Relaxed structures: Cmcm Y3Ge4(001) on P63/m Si3N4(10-10)

2 cells of Y3Ge4(001) on 2 of Si3N4(10-10), with [1-10] along [0001]; the film is strained by +2.1% and −0.1% in the plane and −0.4% along its normal. The learned potential PET-MAD placed the film on the substrate, for up to three pairs of terminations. DFT then relaxed up to 6 Å on each side of the interface, with the rest of the substrate held and the rest of the film rigid, and the same atoms of each slab alone.

The interface (16 Ge, 48 N, 36 Si and 12 Y atoms), relaxed in r2SCAN+rVV10:
112
Lattice="-5.8054 0 0 -2.9027 -7.5971 0 0 0 46.08" pbc="T T F"
N -6.529 -3.805 6.868
N -3.626 -3.805 6.868
N -3.63 -1.031 6.986
N -0.727 -1.031 6.986
Si -5.082 -0.231 7.048
Si -2.179 -0.231 7.048
N -7.983 -6.207 7.17
N -5.08 -6.207 7.17
Si -6.531 -5.265 7.574
Si -3.629 -5.265 7.574
Si -6.53 -2.588 7.942
Si -3.628 -2.588 7.942
N -5.079 -2.323 8.897
N -2.177 -2.323 8.897
N -6.531 -5.248 9.331
N -3.628 -5.248 9.331
Si -5.079 -5.188 10.274
Si -2.177 -5.188 10.274
Si -5.081 -2.198 10.634
Si -2.179 -2.198 10.634
N -3.63 -1.364 11.076
N -0.728 -1.364 11.076
N -7.983 -6.582 11.292
N -5.08 -6.582 11.292
N -5.08 -3.794 11.298
N -2.177 -3.794 11.298
Si -6.531 -7.382 11.785
Si -3.628 -7.382 11.785
Si -5.08 -4.014 13.02
Si -2.177 -4.014 13.02
N -6.531 -4.821 13.52
N -3.628 -4.821 13.52
N -3.628 0 13.499
N -0.726 0 13.499
N -5.08 -2.428 13.721
N -2.177 -2.428 13.721
Si -3.628 -1.592 14.17
Si -0.726 -1.592 14.17
Si -6.531 -6.22 14.543
Si -3.628 -6.22 14.543
N -7.982 -6.191 15.491
N -5.08 -6.191 15.491
N -3.628 -1.406 15.893
N -0.726 -1.406 15.893
Si -5.08 -1.377 16.842
Si -2.177 -1.377 16.842
Si -7.982 -6.005 17.215
Si -5.08 -6.005 17.215
N -6.531 -5.169 17.664
N -3.628 -5.169 17.664
N -5.08 -2.776 17.865
N -2.177 -2.776 17.865
N -5.08 0 17.885
N -2.177 0 17.885
Si -6.531 -3.583 18.364
Si -3.628 -3.583 18.364
Si -5.08 -0.215 19.6
Si -2.177 -0.215 19.6
N -6.531 -3.788 20.071
N -3.629 -3.78 20.081
N -3.63 -1.016 20.124
N -0.725 -1.02 20.113
N -7.986 -6.216 20.269
N -5.081 -6.217 20.267
Si -6.532 -5.386 20.716
Si -3.633 -5.383 20.719
Si -6.531 -2.426 21.137
Si -3.629 -2.416 21.157
N -5.095 -2.408 22.113
N -2.163 -2.403 22.102
N -6.533 -5.194 22.427
N -3.639 -5.201 22.432
Si -5.09 -5.215 23.388
Si -2.181 -5.144 23.356
Si -5.08 -2.371 23.863
Si -2.174 -2.372 23.852
N -5.113 -6.724 24.227
N -3.63 -1.508 24.226
N -7.995 -6.614 24.327
N -0.723 -1.524 24.446
N -5.051 -3.943 24.524
N -2.165 -3.923 24.53
Si -6.556 -7.488 24.778
Si -3.668 -7.386 24.916
Y -2.182 -5.174 26.444
Ge -5.054 -4.13 26.512
Y -0.77 -1.594 27.003
Ge -3.711 -0.444 27.072
Y -5.173 -6.212 28.736
Ge -8.174 -7.271 28.867
Y -3.817 -2.583 28.93
Ge -6.921 -3.598 28.965
Ge -5.239 -4.18 30.885
Ge -3.734 -0.311 30.858
Y -0.834 -1.424 31.038
Y -2.278 -5.242 31.083
Ge -4.741 -6.481 32.428
Ge -3.29 -2.682 32.428
Y -5.713 -3.965 33.806
Y -4.262 -0.167 33.806
Ge -2.764 -5.054 33.972
Ge -1.313 -1.256 33.972
Y -4.247 -6.671 35.904
Y -2.795 -2.873 35.904
Ge -6.971 -5.658 36.013
Ge -5.519 -1.859 36.013
Ge -2.78 -5.055 37.917
Ge -1.329 -1.256 37.917
Y -5.661 -3.978 38.145
Y -4.21 -0.179 38.145
Ge -4.153 -6.706 39.251
Ge -2.702 -2.908 39.251

The strained slab of Cmcm Y3Ge4(001) alone (16 Ge and 12 Y atoms), relaxed in r2SCAN+rVV10:
28
Lattice="-5.8054 0 0 -2.9027 -7.5971 0 0 0 25.6" pbc="T T F"
Y -2.261 -5.289 6.617
Ge -5.343 -4.15 6.59
Y -0.81 -1.491 6.617
Ge -3.892 -0.352 6.59
Ge -8.277 -7.377 8.617
Y -5.261 -6.344 8.641
Ge -6.825 -3.579 8.617
Y -3.809 -2.546 8.641
Ge -5.232 -4.182 10.665
Ge -3.781 -0.383 10.665
Y -2.284 -5.275 10.812
Y -0.833 -1.477 10.812
Ge -4.75 -6.521 12.178
Ge -3.298 -2.723 12.178
Y -5.722 -4.006 13.556
Y -4.27 -0.207 13.556
Ge -2.773 -5.095 13.722
Ge -1.322 -1.296 13.722
Y -4.255 -6.712 15.654
Y -2.804 -2.913 15.654
Ge -6.979 -5.698 15.763
Ge -5.528 -1.9 15.763
Ge -2.789 -5.095 17.667
Ge -1.338 -1.297 17.667
Y -5.67 -4.018 17.895
Y -4.219 -0.22 17.895
Ge -4.162 -6.747 19.001
Ge -2.71 -2.948 19.001

The interface (16 Ge, 48 N, 36 Si and 12 Y atoms), relaxed in r2SCAN+rVV10:
112
Lattice="-5.8054 0 0 -2.9027 -7.5971 0 0 0 46.08" pbc="T T F"
N -6.529 -3.805 6.929
N -3.626 -3.805 6.929
N -3.63 -1.031 7.047
N -0.727 -1.031 7.047
Si -5.082 -0.231 7.108
Si -2.179 -0.231 7.108
N -7.983 -6.207 7.23
N -5.08 -6.207 7.23
Si -6.531 -5.265 7.635
Si -3.629 -5.265 7.635
Si -6.53 -2.588 8.003
Si -3.628 -2.588 8.003
N -5.079 -2.323 8.958
N -2.177 -2.323 8.958
N -6.531 -5.248 9.392
N -3.628 -5.248 9.392
Si -5.079 -5.188 10.334
Si -2.177 -5.188 10.334
Si -5.081 -2.198 10.694
Si -2.179 -2.198 10.694
N -3.63 -1.364 11.137
N -0.728 -1.364 11.137
N -7.983 -6.582 11.353
N -5.08 -6.582 11.353
N -5.08 -3.794 11.358
N -2.177 -3.794 11.358
Si -6.531 -7.382 11.845
Si -3.628 -7.382 11.845
Si -5.08 -4.014 13.081
Si -2.177 -4.014 13.081
N -6.531 -4.821 13.58
N -3.628 -4.821 13.58
N -3.628 0 13.56
N -0.726 0 13.56
N -5.08 -2.428 13.781
N -2.177 -2.428 13.781
Si -3.628 -1.592 14.231
Si -0.726 -1.592 14.231
Si -6.531 -6.22 14.603
Si -3.628 -6.22 14.603
N -7.982 -6.191 15.552
N -5.08 -6.191 15.552
N -3.628 -1.406 15.954
N -0.726 -1.406 15.954
Si -5.08 -1.377 16.902
Si -2.177 -1.377 16.902
Si -7.982 -6.005 17.275
Si -5.08 -6.005 17.275
N -6.531 -5.169 17.724
N -3.628 -5.169 17.724
N -5.08 -2.776 17.925
N -2.177 -2.776 17.925
N -5.08 0 17.946
N -2.177 0 17.946
Si -6.531 -3.583 18.425
Si -3.628 -3.583 18.425
Si -5.08 -0.215 19.66
Si -2.177 -0.215 19.66
N -6.532 -3.788 20.132
N -3.63 -3.778 20.14
N -3.63 -1.015 20.183
N -0.725 -1.02 20.172
N -7.989 -6.215 20.326
N -5.084 -6.216 20.326
Si -6.537 -5.386 20.777
Si -3.634 -5.381 20.779
Si -6.528 -2.425 21.2
Si -3.634 -2.415 21.218
N -5.095 -2.403 22.175
N -2.165 -2.399 22.163
N -6.541 -5.197 22.488
N -3.643 -5.196 22.489
Si -5.095 -5.162 23.433
Si -2.19 -5.208 23.43
Si -5.079 -2.387 23.938
Si -2.175 -2.336 23.904
N -8 -6.706 24.272
N -3.628 -1.499 24.301
N -5.102 -6.625 24.412
N -0.73 -1.53 24.507
N -5.073 -3.944 24.603
N -2.18 -3.914 24.554
Si -6.572 -7.477 24.844
Si -3.62 -7.406 24.976
Ge -2.093 -4.111 26.477
Y -4.932 -5.11 26.591
Y -0.734 -1.466 27.197
Ge -3.691 -0.044 27.182
Ge -3.638 -2.496 27.788
Ge -3.164 -6.667 28.918
Y -1.827 -4.028 29.675
Y -3.233 -0.178 29.885
Ge -4.835 -5 29.989
Ge -6.17 -1.386 30.1
Y -3.226 -6.691 32.02
Ge -6.273 -5.678 32.017
Y -4.677 -2.892 32.02
Ge -1.919 -1.88 32.017
Ge -4.706 -5.069 34.017
Ge -6.158 -1.27 34.017
Y -1.759 -3.975 34.182
Y -3.21 -0.176 34.182
Ge -2.722 -6.504 35.571
Ge -4.173 -2.705 35.571
Y -5.115 -5.233 36.95
Y -0.761 -1.435 36.95
Ge -2.18 -4.136 37.087
Ge -3.631 -0.337 37.087
Ge -5.119 -7.41 39.146
Y -7.954 -6.299 39.057
Ge -6.57 -3.611 39.146
Y -3.6 -2.5 39.057

The strained slab of Cmcm Y3Ge4(001) alone (16 Ge and 12 Y atoms), relaxed in r2SCAN+rVV10:
28
Lattice="-5.8054 0 0 -2.9027 -7.5971 0 0 0 25.6" pbc="T T F"
Ge -1.981 -3.989 6.584
Ge -3.433 -0.19 6.585
Y -5.062 -5.129 7.118
Y -0.709 -1.331 7.118
Ge -8.091 -6.269 7.684
Ge -3.737 -2.47 7.683
Y -1.897 -3.955 9.713
Y -3.349 -0.157 9.713
Ge -4.889 -5.041 9.976
Ge -0.535 -1.242 9.976
Y -3.369 -6.662 11.884
Ge -6.415 -5.65 11.881
Y -4.82 -2.863 11.884
Ge -2.061 -1.851 11.881
Ge -4.849 -5.04 13.88
Ge -0.495 -1.242 13.88
Y -1.901 -3.946 14.046
Y -3.353 -0.148 14.046
Ge -2.865 -6.475 15.435
Ge -4.316 -2.676 15.435
Y -5.258 -5.204 16.813
Y -0.904 -1.406 16.813
Ge -2.322 -4.107 16.951
Ge -3.773 -0.308 16.951
Y -8.097 -6.27 18.92
Y -3.743 -2.472 18.92
Ge -5.261 -7.381 19.009
Ge -6.713 -3.582 19.009

The interface (16 Ge, 48 N, 36 Si and 12 Y atoms), relaxed in r2SCAN+rVV10:
112
Lattice="-5.8054 0 0 -2.9027 -7.5971 0 0 0 46.08" pbc="T T F"
N -6.529 -3.805 7.016
N -3.626 -3.805 7.016
N -3.63 -1.031 7.133
N -0.727 -1.031 7.133
Si -5.082 -0.231 7.195
Si -2.179 -0.231 7.195
N -7.983 -6.207 7.317
N -5.08 -6.207 7.317
Si -6.531 -5.265 7.722
Si -3.629 -5.265 7.722
Si -6.53 -2.588 8.089
Si -3.628 -2.588 8.089
N -5.079 -2.323 9.044
N -2.177 -2.323 9.044
N -6.531 -5.248 9.478
N -3.628 -5.248 9.478
Si -5.079 -5.188 10.421
Si -2.177 -5.188 10.421
Si -5.081 -2.198 10.781
Si -2.179 -2.198 10.781
N -3.63 -1.364 11.223
N -0.728 -1.364 11.223
N -7.983 -6.582 11.439
N -5.08 -6.582 11.439
N -5.08 -3.794 11.445
N -2.177 -3.794 11.445
Si -6.531 -7.382 11.932
Si -3.628 -7.382 11.932
Si -5.08 -4.014 13.168
Si -2.177 -4.014 13.168
N -3.628 0 13.646
N -0.726 0 13.646
N -6.531 -4.821 13.667
N -3.628 -4.821 13.667
N -5.08 -2.428 13.868
N -2.177 -2.428 13.868
Si -3.628 -1.592 14.317
Si -0.726 -1.592 14.317
Si -6.531 -6.22 14.69
Si -3.628 -6.22 14.69
N -7.982 -6.191 15.638
N -5.08 -6.191 15.638
N -3.628 -1.406 16.04
N -0.726 -1.406 16.04
Si -5.08 -1.377 16.989
Si -2.177 -1.377 16.989
Si -7.982 -6.005 17.362
Si -5.08 -6.005 17.362
N -6.531 -5.169 17.811
N -3.628 -5.169 17.811
N -5.08 -2.776 18.012
N -2.177 -2.776 18.012
N -5.08 0 18.032
N -2.177 0 18.032
Si -6.531 -3.583 18.511
Si -3.628 -3.583 18.511
Si -5.08 -0.215 19.747
Si -2.177 -0.215 19.747
N -6.536 -3.797 20.225
N -3.628 -3.804 20.217
N -3.626 -1.026 20.244
N -0.73 -1.023 20.253
N -7.975 -6.229 20.456
N -5.074 -6.228 20.454
Si -6.522 -5.387 20.907
Si -3.621 -5.389 20.901
Si -6.542 -2.424 21.276
Si -3.629 -2.432 21.259
N -5.074 -2.391 22.201
N -2.198 -2.422 22.236
N -6.507 -5.175 22.623
N -3.613 -5.165 22.62
Si -5.056 -5.231 23.584
Si -2.162 -5.246 23.561
Si -5.098 -2.332 23.915
Si -2.184 -2.35 23.974
N -7.942 -6.766 24.338
N -5.036 -6.737 24.444
N -0.74 -1.528 24.357
N -3.643 -1.583 24.57
N -5.099 -3.889 24.67
N -2.171 -3.937 24.741
Si -3.57 -7.51 24.944
Si -6.521 -7.43 25.162
Ge -6.639 -4.269 26.169
Y -3.934 -3.14 26.599
Ge -5.737 -0.345 27.154
Y -5.842 -6.822 27.881
Ge -2.953 -5.556 27.994
Ge -1.549 -2.057 27.975
Ge -4.455 -5.097 29.971
Ge -3.054 -1.322 30.009
Y -5.827 -0.324 30.043
Y -7.254 -4.068 30.077
Ge -2.941 -5.695 32.007
Ge -1.489 -1.896 32.007
Y -5.799 -6.789 32.172
Y -4.348 -2.99 32.172
Ge -6.779 -4.264 33.541
Ge -5.328 -0.465 33.541
Y -3.386 -5.527 34.924
Y -1.934 -1.728 34.924
Ge -6.256 -6.622 35.06
Ge -4.804 -2.824 35.06
Ge -4.661 -7.218 37.104
Y -6.226 -4.458 37.087
Ge -3.209 -3.42 37.104
Y -4.775 -0.66 37.087
Ge -6.168 -6.653 39.128
Y -3.43 -5.511 39.121
Ge -4.716 -2.855 39.128
Y -1.979 -1.712 39.121

The strained slab of Cmcm Y3Ge4(001) alone (16 Ge and 12 Y atoms), relaxed in r2SCAN+rVV10:
28
Lattice="-5.8054 0 0 -2.9027 -7.5971 0 0 0 25.6" pbc="T T F"
Ge -7.097 -4.181 6.702
Ge -5.645 -0.382 6.703
Ge -3.043 -5.702 7.733
Ge -1.592 -1.903 7.732
Y -5.877 -6.814 7.772
Y -4.426 -3.015 7.772
Ge -4.516 -5.17 9.868
Ge -3.064 -1.371 9.868
Y -7.275 -4.126 9.951
Y -5.824 -0.328 9.951
Ge -2.979 -5.742 11.882
Ge -1.528 -1.943 11.882
Y -5.837 -6.836 12.047
Y -4.386 -3.037 12.047
Ge -6.817 -4.311 13.416
Ge -5.366 -0.512 13.416
Y -3.424 -5.574 14.799
Y -1.973 -1.775 14.799
Ge -6.294 -6.669 14.934
Ge -4.843 -2.87 14.934
Ge -4.699 -7.265 16.979
Y -6.264 -4.505 16.962
Ge -3.248 -3.467 16.979
Y -4.813 -0.707 16.962
Ge -6.206 -6.7 19.002
Y -3.469 -5.558 18.996
Ge -4.755 -2.902 19.002
Y -2.018 -1.759 18.996
